Relaxed structures: P4/mmm TiAlN2(001) [rock salt (100)] on Fm-3m Mg2Ge(110)

10 cells of TiAlN2(001) on 3 of Mg2Ge(110), with [120] along [001]; the film is strained by +2.9% and −3.0% in the plane and +0.4% along its normal. The learned potential PET-MAD placed the film on the substrate, for up to three pairs of terminations. DFT then relaxed up to 6 Å on each side of the interface, with the rest of the substrate held and the rest of the film rigid, and the same atoms of each slab alone.

The interface (30 Al, 30 Ge, 60 Mg, 60 N and 30 Ti atoms), relaxed in r2SCAN+rVV10:
210
Lattice="0 6.3425 0 -13.4545 0 0 0 0 48" pbc="T T F"
Ge -11.211 3.172 7.277
Ge -6.726 3.172 7.277
Ge -2.241 3.172 7.277
Mg -8.969 1.714 7.37
Mg -4.484 1.714 7.37
Mg 0.001 1.714 7.37
Mg -8.969 4.628 7.373
Mg -4.484 4.628 7.373
Mg 0.001 4.628 7.373
Ge -8.97 0 9.493
Ge -4.485 0 9.493
Ge 0 0 9.493
Mg -11.212 1.612 9.524
Mg -6.727 1.612 9.524
Mg -2.242 1.612 9.524
Mg -11.211 4.731 9.523
Mg -6.726 4.731 9.523
Mg -2.241 4.731 9.523
Mg -8.97 1.586 11.791
Mg -4.485 1.586 11.791
Mg 0 1.586 11.791
Ge -11.212 3.171 11.791
Ge -6.727 3.171 11.791
Ge -2.242 3.171 11.791
Mg -8.97 4.757 11.791
Mg -4.485 4.757 11.791
Mg 0 4.757 11.791
Ge -8.97 0 14.033
Ge -4.485 0 14.033
Ge 0 0 14.033
Mg -11.212 1.586 14.033
Mg -6.727 1.586 14.033
Mg -2.242 1.586 14.033
Mg -11.212 4.757 14.033
Mg -6.727 4.757 14.033
Mg -2.242 4.757 14.033
Mg -8.97 1.586 16.276
Mg -4.485 1.586 16.276
Mg 0 1.586 16.276
Ge -11.212 3.171 16.276
Ge -6.727 3.171 16.276
Ge -2.242 3.171 16.276
Mg -8.97 4.757 16.276
Mg -4.485 4.757 16.276
Mg 0 4.757 16.276
Ge -8.97 0 18.518
Ge -4.485 0 18.518
Ge 0 0 18.518
Mg -11.212 1.586 18.518
Mg -6.727 1.586 18.518
Mg -2.242 1.586 18.518
Mg -11.212 4.757 18.518
Mg -6.727 4.757 18.518
Mg -2.242 4.757 18.518
Mg -8.97 1.586 20.76
Mg -4.485 1.586 20.76
Mg 0 1.586 20.76
Ge -11.212 3.171 20.76
Ge -6.727 3.171 20.76
Ge -2.242 3.171 20.76
Mg -8.97 4.757 20.76
Mg -4.485 4.757 20.76
Mg 0 4.757 20.76
Ge -4.468 0.005 23.001
Mg -11.216 1.574 22.985
Mg -6.722 1.563 22.991
Mg -2.217 1.595 23.007
Mg -11.228 4.734 22.997
Mg -6.708 4.768 22.997
Mg -2.219 4.752 22.997
Ge -13.448 6.337 23.018
Ge -8.965 6.323 22.987
Mg -9.014 1.536 25.228
Mg -4.425 1.593 25.249
Ge -11.207 3.124 25.225
Ge -6.712 3.159 25.226
Mg -9.019 4.728 25.218
Mg -13.403 1.545 25.31
Ge -2.209 3.189 25.254
Mg -13.451 4.76 25.31
Mg -4.392 4.787 25.253
Mg -6.676 4.863 27.246
Mg -2.178 1.446 27.407
Mg -6.755 1.555 27.354
Mg -11.22 4.793 27.444
Ge -8.927 6.317 27.536
Ge -4.488 0.014 27.592
Ge -13.418 6.299 27.594
Mg -11.057 1.768 27.68
Mg -2.299 4.481 27.739
Ti -12.693 1.105 30.079
Ti -0.49 5.003 30.059
Ti -9.936 6.173 30.114
Ti -3.249 6.271 30.139
Ti -1.864 2.447 30.223
N -6.581 3.042 30.216
Ti -11.309 3.644 30.211
N -2.57 4.354 30.212
Ti -5.86 1.113 30.273
N -10.609 1.746 30.258
Ti -8.588 2.373 30.261
N -13.321 3.05 30.315
Ti -4.604 3.702 30.29
Ti -7.305 4.964 30.319
N -11.944 5.567 30.345
N -7.915 0.501 30.441
N -1.236 0.532 30.384
N -3.91 1.811 30.398
N -9.265 4.282 30.376
N -5.257 5.577 30.457
Al -1.19 0.51 32.32
Al -10.665 1.74 32.289
Al -13.312 3.05 32.298
Al -9.319 4.304 32.343
Al -2.505 4.354 32.29
N -0.537 4.945 32.348
Al -11.98 5.583 32.304
Al -7.956 0.501 32.374
N -12.634 1.147 32.351
N -5.921 1.167 32.388
Al -3.861 1.785 32.353
N -8.597 2.411 32.359
N -1.888 2.448 32.373
Al -6.59 3.036 32.356
N -11.291 3.656 32.372
N -4.568 3.681 32.367
N -7.256 4.916 32.389
Al -5.216 5.595 32.384
N -9.962 6.212 32.367
N -3.212 6.217 32.37
Ti -12.635 1.143 34.446
Ti -5.909 1.151 34.45
Ti -8.616 2.408 34.444
Ti -11.3 3.672 34.449
Ti -4.556 3.682 34.445
Ti -7.267 4.938 34.449
Ti -0.534 4.947 34.447
Ti -9.962 6.217 34.449
N -7.935 0.505 34.466
N -1.198 0.513 34.46
N -10.627 1.773 34.475
N -3.889 1.777 34.471
Ti -1.871 2.424 34.45
N -13.313 3.045 34.469
N -6.586 3.044 34.481
N -9.284 4.312 34.471
N -2.544 4.319 34.48
N -11.973 5.579 34.463
N -5.238 5.585 34.468
Ti -3.21 6.213 34.451
Al -7.931 0.508 36.549
Al -1.204 0.508 36.549
N -12.64 1.143 36.549
N -5.913 1.143 36.549
Al -10.622 1.777 36.549
Al -3.895 1.777 36.549
N -8.604 2.411 36.549
N -1.877 2.411 36.549
Al -13.313 3.045 36.549
Al -6.586 3.045 36.549
N -11.295 3.679 36.549
N -4.568 3.679 36.549
Al -9.277 4.314 36.549
Al -2.549 4.314 36.549
N -7.259 4.948 36.549
N -0.531 4.948 36.549
Al -11.968 5.582 36.549
Al -5.24 5.582 36.549
N -9.95 6.216 36.549
N -3.222 6.216 36.549
N -7.931 0.508 38.629
N -1.204 0.508 38.629
Ti -12.64 1.142 38.635
Ti -5.913 1.142 38.635
N -10.622 1.776 38.629
N -3.895 1.776 38.629
Ti -8.604 2.411 38.635
Ti -1.877 2.411 38.635
N -13.313 3.045 38.629
N -6.586 3.045 38.629
Ti -11.295 3.679 38.635
Ti -4.568 3.679 38.635
N -9.277 4.314 38.629
N -2.55 4.314 38.629
Ti -7.259 4.948 38.635
Ti -0.531 4.948 38.635
N -11.968 5.582 38.629
N -5.241 5.582 38.629
Ti -9.95 6.216 38.635
Ti -3.222 6.216 38.635
Al -7.93 0.512 40.709
Al -1.202 0.512 40.709
Al -10.621 1.78 40.709
Al -3.893 1.78 40.709
Al -13.312 3.049 40.709
Al -6.584 3.049 40.709
Al -9.275 4.317 40.709
Al -2.548 4.317 40.709
Al -11.966 5.586 40.709
Al -5.239 5.586 40.709
N -12.646 1.144 40.795
N -5.919 1.144 40.795
N -8.61 2.413 40.795
N -1.883 2.413 40.795
N -11.301 3.681 40.795
N -4.574 3.681 40.795
N -7.264 4.949 40.795
N -0.537 4.949 40.795
N -9.955 6.218 40.795
N -3.228 6.218 40.795

The strained slab of P4/mmm TiAlN2(001) [rock salt (100)] alone (30 Al, 60 N and 30 Ti atoms), relaxed in r2SCAN+rVV10:
120
Lattice="0 6.3425 0 -13.4545 0 0 0 0 24" pbc="T T F"
N -7.913 0.495 6.725
N -1.186 0.495 6.725
N -10.604 1.764 6.725
N -3.877 1.764 6.725
N -13.295 3.033 6.725
N -6.568 3.032 6.725
N -9.259 4.301 6.725
N -2.532 4.301 6.725
N -11.95 5.569 6.725
N -5.223 5.569 6.725
Ti -12.623 1.13 6.77
Ti -5.895 1.13 6.77
Ti -8.586 2.398 6.77
Ti -1.859 2.398 6.77
Ti -11.277 3.667 6.77
Ti -4.55 3.667 6.77
Ti -7.24 4.935 6.77
Ti -0.513 4.935 6.77
Ti -9.932 6.204 6.77
Ti -3.205 6.204 6.77
Al -7.913 0.496 8.809
Al -1.186 0.496 8.808
N -12.623 1.13 8.797
N -5.895 1.13 8.797
Al -10.604 1.764 8.809
Al -3.877 1.764 8.809
N -8.586 2.398 8.797
N -1.859 2.398 8.797
Al -13.295 3.033 8.809
Al -6.568 3.033 8.809
N -11.277 3.667 8.797
N -4.55 3.667 8.797
Al -9.259 4.301 8.809
Al -2.531 4.301 8.809
N -7.241 4.935 8.797
N -0.513 4.935 8.796
Al -11.949 5.57 8.809
Al -5.222 5.57 8.809
N -9.932 6.204 8.797
N -3.204 6.204 8.797
N -7.914 0.496 10.891
N -1.186 0.496 10.891
Ti -12.623 1.13 10.899
Ti -5.896 1.13 10.899
N -10.605 1.764 10.891
N -3.877 1.764 10.891
Ti -8.586 2.398 10.899
Ti -1.859 2.398 10.899
N -13.295 3.033 10.891
N -6.568 3.033 10.891
Ti -11.277 3.667 10.899
Ti -4.55 3.667 10.899
N -9.259 4.301 10.891
N -2.532 4.301 10.891
Ti -7.241 4.935 10.899
Ti -0.514 4.936 10.899
N -11.95 5.57 10.891
N -5.223 5.57 10.891
Ti -9.932 6.204 10.899
Ti -3.204 6.204 10.899
Al -7.914 0.496 12.988
Al -1.186 0.496 12.988
N -12.623 1.13 12.988
N -5.896 1.13 12.988
Al -10.605 1.764 12.988
Al -3.877 1.764 12.988
N -8.586 2.399 12.988
N -1.859 2.399 12.988
Al -13.295 3.033 12.988
Al -6.568 3.033 12.988
N -11.277 3.667 12.988
N -4.55 3.667 12.988
Al -9.259 4.301 12.988
Al -2.532 4.301 12.988
N -7.241 4.936 12.988
N -0.514 4.936 12.988
Al -11.95 5.57 12.988
Al -5.223 5.57 12.988
N -9.932 6.204 12.988
N -3.205 6.204 12.988
N -7.914 0.496 15.068
N -1.187 0.496 15.068
Ti -12.623 1.13 15.073
Ti -5.895 1.13 15.073
N -10.605 1.764 15.068
N -3.878 1.764 15.068
Ti -8.586 2.398 15.073
Ti -1.859 2.398 15.073
N -13.296 3.033 15.068
N -6.569 3.033 15.068
Ti -11.277 3.667 15.073
Ti -4.55 3.667 15.073
N -9.259 4.301 15.068
N -2.532 4.301 15.068
Ti -7.241 4.936 15.073
Ti -0.514 4.936 15.073
N -11.95 5.57 15.068
N -5.223 5.57 15.068
Ti -9.932 6.204 15.073
Ti -3.205 6.204 15.073
Al -7.912 0.499 17.147
Al -1.185 0.499 17.147
Al -10.603 1.768 17.147
Al -3.876 1.768 17.147
Al -13.294 3.036 17.147
Al -6.567 3.036 17.147
Al -9.258 4.305 17.147
Al -2.53 4.305 17.147
Al -11.948 5.573 17.147
Al -5.221 5.573 17.147
N -12.629 1.132 17.234
N -5.901 1.132 17.234
N -8.592 2.4 17.234
N -1.865 2.4 17.234
N -11.283 3.669 17.234
N -4.556 3.669 17.234
N -7.247 4.937 17.234
N -0.52 4.937 17.234
N -9.938 6.206 17.234
N -3.21 6.206 17.234

The interface (30 Al, 30 Ge, 60 Mg, 60 N and 30 Ti atoms), relaxed in r2SCAN+rVV10:
210
Lattice="0 6.3425 0 -13.4545 0 0 0 0 48" pbc="T T F"
Ge -11.211 3.172 7.34
Ge -6.726 3.172 7.34
Ge -2.241 3.172 7.34
Mg -8.969 1.714 7.433
Mg -4.484 1.714 7.433
Mg 0.001 1.714 7.433
Mg -8.969 4.628 7.436
Mg -4.484 4.628 7.436
Mg 0.001 4.628 7.436
Ge -8.97 0 9.556
Ge -4.485 0 9.556
Ge 0 0 9.556
Mg -11.212 1.612 9.587
Mg -6.727 1.612 9.587
Mg -2.242 1.612 9.587
Mg -11.211 4.731 9.586
Mg -6.726 4.731 9.586
Mg -2.241 4.731 9.586
Mg -8.97 1.586 11.853
Mg -4.485 1.586 11.853
Mg 0 1.586 11.853
Ge -11.212 3.171 11.853
Ge -6.727 3.171 11.853
Ge -2.242 3.171 11.853
Mg -8.97 4.757 11.853
Mg -4.485 4.757 11.853
Mg 0 4.757 11.853
Ge -8.97 0 14.096
Ge -4.485 0 14.096
Ge 0 0 14.096
Mg -11.212 1.586 14.096
Mg -6.727 1.586 14.096
Mg -2.242 1.586 14.096
Mg -11.212 4.757 14.096
Mg -6.727 4.757 14.096
Mg -2.242 4.757 14.096
Mg -8.97 1.586 16.338
Mg -4.485 1.586 16.338
Mg 0 1.586 16.338
Ge -11.212 3.171 16.338
Ge -6.727 3.171 16.338
Ge -2.242 3.171 16.338
Mg -8.97 4.757 16.338
Mg -4.485 4.757 16.338
Mg 0 4.757 16.338
Ge -8.97 0 18.581
Ge -4.485 0 18.581
Ge 0 0 18.581
Mg -11.212 1.586 18.581
Mg -6.727 1.586 18.581
Mg -2.242 1.586 18.581
Mg -11.212 4.757 18.581
Mg -6.727 4.757 18.581
Mg -2.242 4.757 18.581
Mg -8.97 1.586 20.823
Mg -4.485 1.586 20.823
Mg 0 1.586 20.823
Ge -11.212 3.171 20.823
Ge -6.727 3.171 20.823
Ge -2.242 3.171 20.823
Mg -8.97 4.757 20.823
Mg -4.485 4.757 20.823
Mg 0 4.757 20.823
Ge -8.991 0.002 23.033
Ge -4.5 0.014 23.047
Ge -0.038 0.015 23.035
Mg -11.241 1.595 23.029
Mg -6.75 1.574 23.04
Mg -11.254 4.771 23.024
Mg -2.267 1.598 23.075
Mg -6.736 4.777 23.061
Mg -2.262 4.782 23.058
Mg -13.447 1.639 25.243
Mg -9.048 1.611 25.233
Ge -11.278 3.203 25.226
Mg -9.082 4.745 25.24
Mg -4.548 1.614 25.279
Ge -6.769 3.17 25.285
Mg -4.466 4.825 25.327
Mg -0.032 4.816 25.293
Ge -2.273 3.254 25.416
Mg -2.311 1.306 27.213
Mg -6.788 4.894 27.281
Ge -9.047 0.003 27.38
Ge -0.04 0.064 27.448
Mg -6.817 1.552 27.457
Mg -11.172 1.716 27.505
Ge -4.573 0.029 27.612
Mg -11.359 4.797 27.576
Mg -2.341 4.658 27.924
Al -10.475 3.388 29.743
Al -13.165 0.969 29.836
Al -9.27 6.276 29.866
N -2.54 4.207 30.261
N -10.001 1.673 30.358
N -0.078 2.821 30.383
N -8.93 4.334 30.411
Al -0.493 4.763 30.444
N -12.241 5.704 30.386
Al -3.225 6.133 30.428
N -7.533 0.442 30.498
N -1.403 0.389 30.477
Al -5.687 1.032 30.489
N -3.846 1.718 30.546
N -6.386 2.985 30.453
Al -8.201 2.331 30.639
Al -1.947 2.301 30.61
Al -4.477 3.591 30.579
N -5.088 5.465 30.6
Al -6.998 4.885 30.652
Ti -11.843 5.545 32.223
Ti -10.486 1.683 32.378
Ti -13.124 2.901 32.394
Ti -9.228 4.274 32.527
N -0.418 4.826 32.537
Ti -7.791 0.425 32.642
Ti -1.114 0.4 32.565
N -1.77 2.324 32.627
N -8.448 2.357 32.615
N -11.184 3.606 32.556
Ti -2.474 4.232 32.639
N -9.836 6.15 32.644
N -12.512 1.055 32.674
N -5.793 1.058 32.678
Ti -3.804 1.664 32.668
Ti -6.394 2.967 32.685
N -4.436 3.594 32.656
N -7.127 4.862 32.653
Ti -5.073 5.521 32.677
N -3.095 6.127 32.661
Al -12.485 1.055 34.633
Al -11.202 3.599 34.611
Al -0.335 4.862 34.622
Al -9.906 6.129 34.644
N -7.805 0.433 34.715
N -1.086 0.409 34.694
Al -5.802 1.054 34.732
N -10.495 1.708 34.67
N -3.772 1.695 34.736
Al -8.544 2.328 34.662
Al -1.696 2.337 34.664
N -13.193 2.965 34.667
N -6.457 2.968 34.731
Al -4.431 3.597 34.732
N -9.161 4.234 34.684
N -2.423 4.224 34.704
Al -7.179 4.859 34.693
N -11.854 5.489 34.69
N -5.111 5.496 34.743
Al -3.063 6.138 34.723
Ti -7.809 0.425 36.794
Ti -1.082 0.425 36.794
N -12.518 1.059 36.794
N -5.791 1.059 36.794
Ti -10.5 1.693 36.794
Ti -3.772 1.693 36.794
N -8.482 2.327 36.794
N -1.754 2.327 36.794
Ti -13.191 2.962 36.794
Ti -6.463 2.962 36.794
N -11.172 3.596 36.794
N -4.445 3.596 36.794
Ti -9.154 4.23 36.794
Ti -2.427 4.23 36.794
N -7.136 4.864 36.794
N -0.409 4.864 36.794
Ti -11.845 5.499 36.794
Ti -5.118 5.499 36.794
N -9.827 6.133 36.794
N -3.1 6.133 36.794
N -7.81 0.426 38.873
N -1.083 0.426 38.873
Al -12.514 1.061 38.875
Al -5.787 1.061 38.875
N -10.501 1.694 38.873
N -3.774 1.694 38.873
Al -8.478 2.33 38.875
Al -1.751 2.33 38.875
N -13.192 2.963 38.873
N -6.465 2.963 38.873
Al -11.169 3.598 38.875
Al -4.441 3.598 38.875
N -9.156 4.231 38.873
N -2.428 4.231 38.873
Al -7.132 4.867 38.875
Al -0.405 4.867 38.875
N -11.847 5.5 38.873
N -5.119 5.5 38.873
Al -9.823 6.135 38.875
Al -3.096 6.135 38.875
Ti -7.813 0.424 40.882
Ti -1.086 0.424 40.882
N -12.522 1.059 40.93
N -5.795 1.059 40.93
Ti -10.504 1.693 40.882
Ti -3.777 1.693 40.882
N -8.485 2.327 40.93
N -1.758 2.327 40.93
Ti -13.195 2.961 40.882
Ti -6.468 2.961 40.882
N -11.176 3.596 40.93
N -4.449 3.596 40.93
Ti -9.159 4.23 40.882
Ti -2.432 4.23 40.882
N -7.14 4.864 40.93
N -0.413 4.864 40.93
Ti -11.85 5.498 40.882
Ti -5.123 5.498 40.882
N -9.831 6.133 40.93
N -3.104 6.133 40.93

The strained slab of P4/mmm TiAlN2(001) [rock salt (100)] alone (30 Al, 60 N and 30 Ti atoms), relaxed in r2SCAN+rVV10:
120
Lattice="0 6.3425 0 -13.4545 0 0 0 0 24" pbc="T T F"
N -7.861 0.459 6.736
N -1.134 0.459 6.736
N -10.551 1.728 6.736
N -3.824 1.728 6.736
N -13.243 2.996 6.736
N -6.515 2.996 6.736
N -9.207 4.264 6.736
N -2.479 4.264 6.736
N -11.897 5.533 6.736
N -5.17 5.533 6.736
Al -12.568 1.094 6.844
Al -5.84 1.094 6.844
Al -8.531 2.362 6.844
Al -1.804 2.362 6.844
Al -11.222 3.631 6.845
Al -4.495 3.631 6.844
Al -7.186 4.899 6.844
Al -0.459 4.899 6.844
Al -9.877 6.168 6.845
Al -3.15 6.168 6.845
Ti -7.859 0.459 8.897
Ti -1.132 0.459 8.897
N -12.568 1.093 8.896
N -5.841 1.093 8.896
Ti -10.55 1.728 8.897
Ti -3.823 1.728 8.897
N -8.532 2.362 8.896
N -1.805 2.362 8.896
Ti -13.241 2.996 8.897
Ti -6.514 2.996 8.897
N -11.223 3.63 8.896
N -4.496 3.63 8.896
Ti -9.205 4.265 8.897
Ti -2.478 4.265 8.897
N -7.187 4.899 8.896
N -0.46 4.899 8.896
Ti -11.896 5.533 8.897
Ti -5.169 5.533 8.897
N -9.878 6.167 8.896
N -3.15 6.167 8.896
N -7.859 0.459 11.003
N -1.132 0.459 11.003
Al -12.568 1.093 10.994
Al -5.841 1.093 10.994
N -10.55 1.727 11.003
N -3.823 1.727 11.003
Al -8.532 2.362 10.994
Al -1.805 2.362 10.994
N -13.241 2.996 11.003
N -6.514 2.996 11.003
Al -11.223 3.63 10.994
Al -4.495 3.63 10.994
N -9.205 4.264 11.003
N -2.478 4.264 11.003
Al -7.186 4.899 10.994
Al -0.459 4.899 10.994
N -11.896 5.533 11.003
N -5.168 5.533 11.003
Al -9.877 6.167 10.994
Al -3.15 6.167 10.994
Ti -7.859 0.458 13.095
Ti -1.132 0.458 13.095
N -12.568 1.093 13.095
N -5.841 1.093 13.095
Ti -10.55 1.727 13.095
Ti -3.823 1.727 13.095
N -8.532 2.361 13.095
N -1.805 2.361 13.095
Ti -13.241 2.995 13.095
Ti -6.514 2.995 13.095
N -11.223 3.63 13.095
N -4.496 3.63 13.095
Ti -9.205 4.264 13.095
Ti -2.477 4.264 13.095
N -7.187 4.898 13.095
N -0.459 4.898 13.095
Ti -11.896 5.532 13.095
Ti -5.168 5.532 13.095
N -9.877 6.167 13.095
N -3.15 6.167 13.095
N -7.861 0.459 15.175
N -1.133 0.459 15.175
Al -12.565 1.095 15.177
Al -5.837 1.095 15.177
N -10.552 1.728 15.175
N -3.824 1.728 15.175
Al -8.528 2.363 15.177
Al -1.801 2.363 15.177
N -13.243 2.996 15.175
N -6.515 2.996 15.175
Al -11.219 3.632 15.177
Al -4.492 3.632 15.177
N -9.206 4.265 15.175
N -2.479 4.265 15.175
Al -7.183 4.9 15.177
Al -0.456 4.9 15.177
N -11.897 5.533 15.175
N -5.17 5.533 15.175
Al -9.874 6.169 15.177
Al -3.146 6.169 15.177
Ti -7.864 0.458 17.183
Ti -1.137 0.458 17.183
N -12.572 1.092 17.232
N -5.845 1.092 17.232
Ti -10.555 1.726 17.183
Ti -3.828 1.726 17.183
N -8.536 2.361 17.232
N -1.809 2.361 17.232
Ti -13.246 2.995 17.183
Ti -6.519 2.995 17.183
N -11.227 3.629 17.232
N -4.5 3.629 17.232
Ti -9.21 4.263 17.183
Ti -2.482 4.263 17.183
N -7.191 4.898 17.232
N -0.463 4.898 17.232
Ti -11.9 5.532 17.183
Ti -5.173 5.532 17.183
N -9.881 6.166 17.232
N -3.154 6.166 17.232
